Relaxed structures: P4/mbm Mo3B2(100) on P21/c Co2Al9(001)

2 cells of Mo3B2(100) on 1 of Co2Al9(001), with [010] along [100]; the film is strained by +1.9% and −1.1% in the plane and −0.1% along its normal. The learned potential PET-MAD placed the film on the substrate, for up to three pairs of terminations. DFT then relaxed up to 6 Å on each side of the interface, with the rest of the substrate held and the rest of the film rigid, and the same atoms of each slab alone.

The interface (27 Al, 16 B, 6 Co and 24 Mo atoms), relaxed in r2SCAN+rVV10:
73
Lattice="6.127 0 0 0 6.2156 0 0 0 38.4" pbc="T T F"
Al 6.042 0.466 7.533
Al 2.478 1.768 7.641
Al 4.757 3.06 7.613
Al 1.151 4.339 7.708
Al 3.618 5.468 8.088
Co 0.536 2.356 8.928
Al 1.474 0.222 9.702
Al 4.535 1.359 9.667
Al 2.643 3.346 9.866
Al 5.651 4.42 9.883
Co 3.576 5.493 10.512
Al 0.484 2.414 11.462
Al 2.947 1.211 11.868
Al 1.625 4.986 11.922
Al 5.352 6.21 11.875
Al 4.079 3.813 12.217
Co 0.981 0.73 13.258
Al 5.06 1.817 13.842
Al 1.874 2.906 13.809
Al 3.026 5.919 14.119
Al 6.124 4.863 14.182
Co 4.001 3.822 14.673
Al 0.85 0.727 15.699
Al 3.269 1.871 15.866
Al 1.976 4.3 16.194
Al 4.594 5.618 16.345
Al 5.597 3.128 16.363
Co 1.367 2.288 17.451
Al 2.762 0.277 17.974
Al 3.4 3.091 18.237
Al 6.103 0.437 18.68
Co 4.527 5.019 18.767
Al 5.972 3.211 19.057
Mo 1.851 4.821 19.759
Mo 1.842 1.728 19.908
B 5.697 4.92 20.505
B 5.693 1.718 20.646
Mo 3.856 0.2 20.869
Mo 3.881 3.3 20.905
Mo 0.844 0.173 21.816
Mo 0.842 3.305 21.812
B 2.599 4.865 22.096
B 2.597 1.749 22.174
Mo 4.966 1.739 22.832
Mo 4.958 4.865 22.804
B 1.216 1.749 23.535
B 1.216 4.85 23.523
Mo 2.952 0.184 23.867
Mo 2.959 3.312 23.864
Mo 6.006 0.188 24.791
Mo 6.005 3.307 24.79
B 4.277 4.856 25.145
B 4.274 1.748 25.15
Mo 1.901 1.748 25.834
Mo 1.901 4.856 25.834
B 5.66 1.747 26.51
B 5.66 4.855 26.51
Mo 3.883 0.193 26.846
Mo 3.883 3.3 26.846
Mo 0.892 0.195 27.764
Mo 0.892 3.302 27.764
B 2.617 1.747 28.229
B 2.617 4.855 28.229
Mo 4.989 1.746 28.782
Mo 4.989 4.853 28.782
B 1.223 1.745 29.532
B 1.223 4.853 29.532
Mo 2.968 0.195 29.939
Mo 2.968 3.303 29.939
Mo 5.944 0.189 30.627
Mo 5.944 3.297 30.627
B 4.356 1.748 30.931
B 4.356 4.856 30.931

The strained slab of P4/mbm Mo3B2(100) alone (16 B and 24 Mo atoms), relaxed in r2SCAN+rVV10:
40
Lattice="6.127 0 0 0 6.2156 0 0 0 24" pbc="T T F"
Mo 1.82 1.745 6.47
Mo 1.82 4.852 6.47
B 5.728 1.745 7.194
B 5.728 4.852 7.194
Mo 3.881 0.191 7.5
Mo 3.881 3.299 7.5
Mo 0.865 0.191 8.345
Mo 0.865 3.299 8.345
B 2.617 1.745 8.692
B 2.617 4.852 8.692
Mo 4.98 1.745 9.392
Mo 4.98 4.852 9.392
B 1.222 1.745 10.095
B 1.222 4.852 10.095
Mo 2.95 0.191 10.425
Mo 2.95 3.299 10.425
Mo 6.022 0.191 11.361
Mo 6.022 3.298 11.361
B 4.281 1.744 11.719
B 4.281 4.852 11.719
Mo 1.908 1.745 12.402
Mo 1.908 4.853 12.402
B 5.668 1.744 13.078
B 5.668 4.852 13.078
Mo 3.89 0.19 13.415
Mo 3.89 3.297 13.415
Mo 0.899 0.192 14.332
Mo 0.899 3.299 14.332
B 2.624 1.744 14.797
B 2.624 4.852 14.797
Mo 4.996 1.742 15.35
Mo 4.996 4.85 15.35
B 1.23 1.742 16.1
B 1.23 4.85 16.1
Mo 2.975 0.192 16.507
Mo 2.975 3.3 16.507
Mo 5.951 0.186 17.195
Mo 5.951 3.294 17.195
B 4.364 1.745 17.499
B 4.364 4.853 17.499

The interface (27 Al, 16 B, 6 Co and 24 Mo atoms), relaxed in r2SCAN+rVV10:
73
Lattice="6.127 0 0 0 6.2156 0 0 0 38.4" pbc="T T F"
Al 6.042 0.466 7.443
Al 4.757 3.06 7.523
Al 2.478 1.768 7.551
Al 1.151 4.339 7.618
Al 3.618 5.468 7.999
Co 0.536 2.356 8.838
Al 1.474 0.222 9.613
Al 4.535 1.359 9.577
Al 2.643 3.346 9.776
Al 5.651 4.42 9.794
Co 3.576 5.493 10.423
Al 0.484 2.414 11.372
Al 2.947 1.211 11.778
Al 1.625 4.986 11.833
Al 5.352 6.21 11.786
Al 4.079 3.813 12.127
Co 0.981 0.73 13.168
Al 4.93 1.69 13.761
Al 1.91 2.87 13.817
Al 6.111 4.96 14.037
Al 3.024 5.936 14.044
Co 4.032 3.791 14.581
Al 1.048 0.675 15.637
Al 5.924 3.069 15.763
Al 3.367 1.935 16.141
Al 2.174 4.348 16.168
Al 4.523 5.577 16.231
Co 1.359 2.488 17.369
Al 5.875 1.001 18.03
Al 6.029 4.176 18.131
Co 4.271 5.645 18.603
Al 2.425 1.02 18.956
Al 2.475 4.007 18.976
B 4.64 0.972 19.874
B 4.641 4.103 19.864
Mo 0.341 2.539 20.234
Mo 0.329 5.659 20.296
Mo 3.384 2.543 21.124
Mo 3.344 5.655 21.105
B 1.647 0.996 21.415
B 1.643 4.094 21.419
Mo 5.373 0.991 22.112
Mo 5.374 4.1 22.107
B 2.979 0.986 22.783
B 2.98 4.101 22.782
Mo 1.239 2.544 23.155
Mo 1.253 5.651 23.188
Mo 4.288 2.543 24.087
Mo 4.305 5.65 24.094
B 6.053 0.989 24.436
B 6.054 4.099 24.433
Mo 2.306 0.991 25.123
Mo 2.306 4.099 25.123
B 4.679 0.99 25.803
B 4.679 4.098 25.803
Mo 0.298 2.544 26.142
Mo 0.298 5.652 26.142
Mo 3.353 2.544 27.084
Mo 3.353 5.652 27.084
B 1.619 0.99 27.405
B 1.619 4.097 27.405
Mo 5.383 0.99 28.111
Mo 5.383 4.098 28.111
B 3.076 0.987 28.847
B 3.076 4.095 28.847
Mo 1.314 2.542 29.168
Mo 1.314 5.65 29.168
Mo 4.377 2.541 30.014
Mo 4.377 5.649 30.014
B 0.02 0.986 30.334
B 0.02 4.094 30.334
Mo 2.195 0.996 31.017
Mo 2.195 4.104 31.017

The strained slab of P4/mbm Mo3B2(100) alone (16 B and 24 Mo atoms), relaxed in r2SCAN+rVV10:
40
Lattice="6.127 0 0 0 6.2156 0 0 0 24" pbc="T T F"
B 4.688 1.002 6.466
B 4.688 4.11 6.467
Mo 0.152 2.555 6.816
Mo 0.152 5.663 6.816
Mo 3.327 2.556 7.513
Mo 3.327 5.663 7.513
B 1.589 1.002 7.851
B 1.589 4.11 7.851
Mo 5.339 1.002 8.638
Mo 5.339 4.11 8.638
B 2.938 1.002 9.207
B 2.938 4.11 9.206
Mo 1.228 2.556 9.662
Mo 1.228 5.664 9.662
Mo 4.222 2.555 10.572
Mo 4.222 5.663 10.572
B 6.014 1.002 10.918
B 6.014 4.109 10.918
Mo 2.263 1.003 11.605
Mo 2.263 4.11 11.605
B 4.637 1.001 12.285
B 4.637 4.109 12.285
Mo 0.256 2.555 12.624
Mo 0.256 5.663 12.624
Mo 3.311 2.555 13.567
Mo 3.311 5.663 13.567
B 1.577 1.001 13.888
B 1.577 4.109 13.888
Mo 5.34 1.001 14.593
Mo 5.34 4.109 14.593
B 3.033 0.999 15.329
B 3.033 4.107 15.329
Mo 1.272 2.553 15.65
Mo 1.272 5.661 15.65
Mo 4.335 2.552 16.496
Mo 4.335 5.66 16.496
B 6.104 0.997 16.816
B 6.104 4.105 16.816
Mo 2.153 1.007 17.499
Mo 2.153 4.115 17.499

The interface (27 Al, 16 B, 6 Co and 24 Mo atoms), relaxed in r2SCAN+rVV10:
73
Lattice="6.127 0 0 0 6.2156 0 0 0 38.4" pbc="T T F"
Al 6.042 0.466 7.502
Al 2.478 1.768 7.61
Al 4.757 3.06 7.582
Al 1.151 4.339 7.677
Al 3.618 5.468 8.058
Co 0.536 2.356 8.897
Al 4.535 1.359 9.636
Al 1.474 0.222 9.672
Al 2.643 3.346 9.835
Al 5.651 4.42 9.853
Co 3.576 5.493 10.482
Al 0.484 2.414 11.431
Al 2.947 1.211 11.837
Al 5.352 6.21 11.845
Al 1.625 4.986 11.892
Al 4.079 3.813 12.186
Co 0.981 0.73 13.227
Al 4.997 1.771 13.768
Al 1.908 2.876 13.809
Al 6.104 4.95 14.125
Al 3.112 5.984 14.098
Co 4.042 3.823 14.654
Al 0.974 0.678 15.686
Al 5.861 3.078 15.929
Al 3.365 1.92 16.011
Al 2.058 4.336 16.022
Al 4.505 5.497 16.544
Co 1.427 2.391 17.362
Al 6.077 0.838 18.294
Al 0.127 4.081 18.345
Al 2.737 0.655 18.375
Al 2.91 3.896 18.52
Co 4.644 5.491 19.374
Mo 1.276 2.385 20.188
Mo 1.277 5.503 20.265
B 5.687 0.808 20.518
B 5.69 3.968 20.524
Mo 3.343 0.852 21.099
Mo 3.343 3.927 21.134
B 0.941 0.843 21.843
B 0.944 3.939 21.842
Mo 5.268 2.39 22.161
Mo 5.285 5.502 22.216
Mo 2.246 2.392 23.126
Mo 2.282 5.505 23.092
B 3.991 0.839 23.458
B 3.993 3.947 23.468
Mo 0.249 0.841 24.142
Mo 0.248 3.945 24.139
B 2.616 0.838 24.809
B 2.615 3.949 24.808
Mo 4.388 2.392 25.194
Mo 4.384 5.501 25.209
Mo 1.301 2.394 26.099
Mo 1.301 5.502 26.099
B 5.684 0.84 26.47
B 5.684 3.948 26.47
Mo 3.304 0.839 27.102
Mo 3.304 3.947 27.102
B 0.92 0.84 27.814
B 0.92 3.948 27.814
Mo 5.343 2.394 28.209
Mo 5.343 5.502 28.209
Mo 2.201 2.396 29.053
Mo 2.201 5.503 29.053
B 4.01 0.839 29.376
B 4.01 3.947 29.376
Mo 0.253 0.838 30.195
Mo 0.253 3.945 30.195
B 2.72 0.841 30.626
B 2.72 3.949 30.626
Mo 4.265 2.394 30.955
Mo 4.265 5.502 30.955

The strained slab of P4/mbm Mo3B2(100) alone (16 B and 24 Mo atoms), relaxed in r2SCAN+rVV10:
40
Lattice="6.127 0 0 0 6.2156 0 0 0 24" pbc="T T F"
Mo 1.224 2.393 6.697
Mo 1.224 5.5 6.697
B 5.762 0.839 7.006
B 5.762 3.946 7.006
Mo 3.334 0.838 7.419
Mo 3.334 3.946 7.419
B 0.929 0.839 8.263
B 0.929 3.946 8.263
Mo 5.216 2.392 8.61
Mo 5.216 5.5 8.61
Mo 2.261 2.393 9.42
Mo 2.261 5.5 9.42
B 3.971 0.839 9.83
B 3.971 3.946 9.83
Mo 0.233 0.838 10.514
Mo 0.233 3.946 10.514
B 2.597 0.839 11.158
B 2.597 3.946 11.158
Mo 4.352 2.393 11.57
Mo 4.352 5.5 11.57
Mo 1.285 2.393 12.462
Mo 1.285 5.501 12.462
B 5.668 0.839 12.832
B 5.668 3.946 12.832
Mo 3.288 0.838 13.465
Mo 3.288 3.946 13.465
B 0.904 0.839 14.177
B 0.904 3.947 14.177
Mo 5.327 2.392 14.571
Mo 5.327 5.5 14.571
Mo 2.185 2.394 15.415
Mo 2.185 5.502 15.415
B 3.993 0.838 15.738
B 3.993 3.946 15.738
Mo 0.236 0.836 16.558
Mo 0.236 3.944 16.558
B 2.704 0.84 16.989
B 2.704 3.947 16.989
Mo 4.249 2.393 17.318
Mo 4.249 5.5 17.318
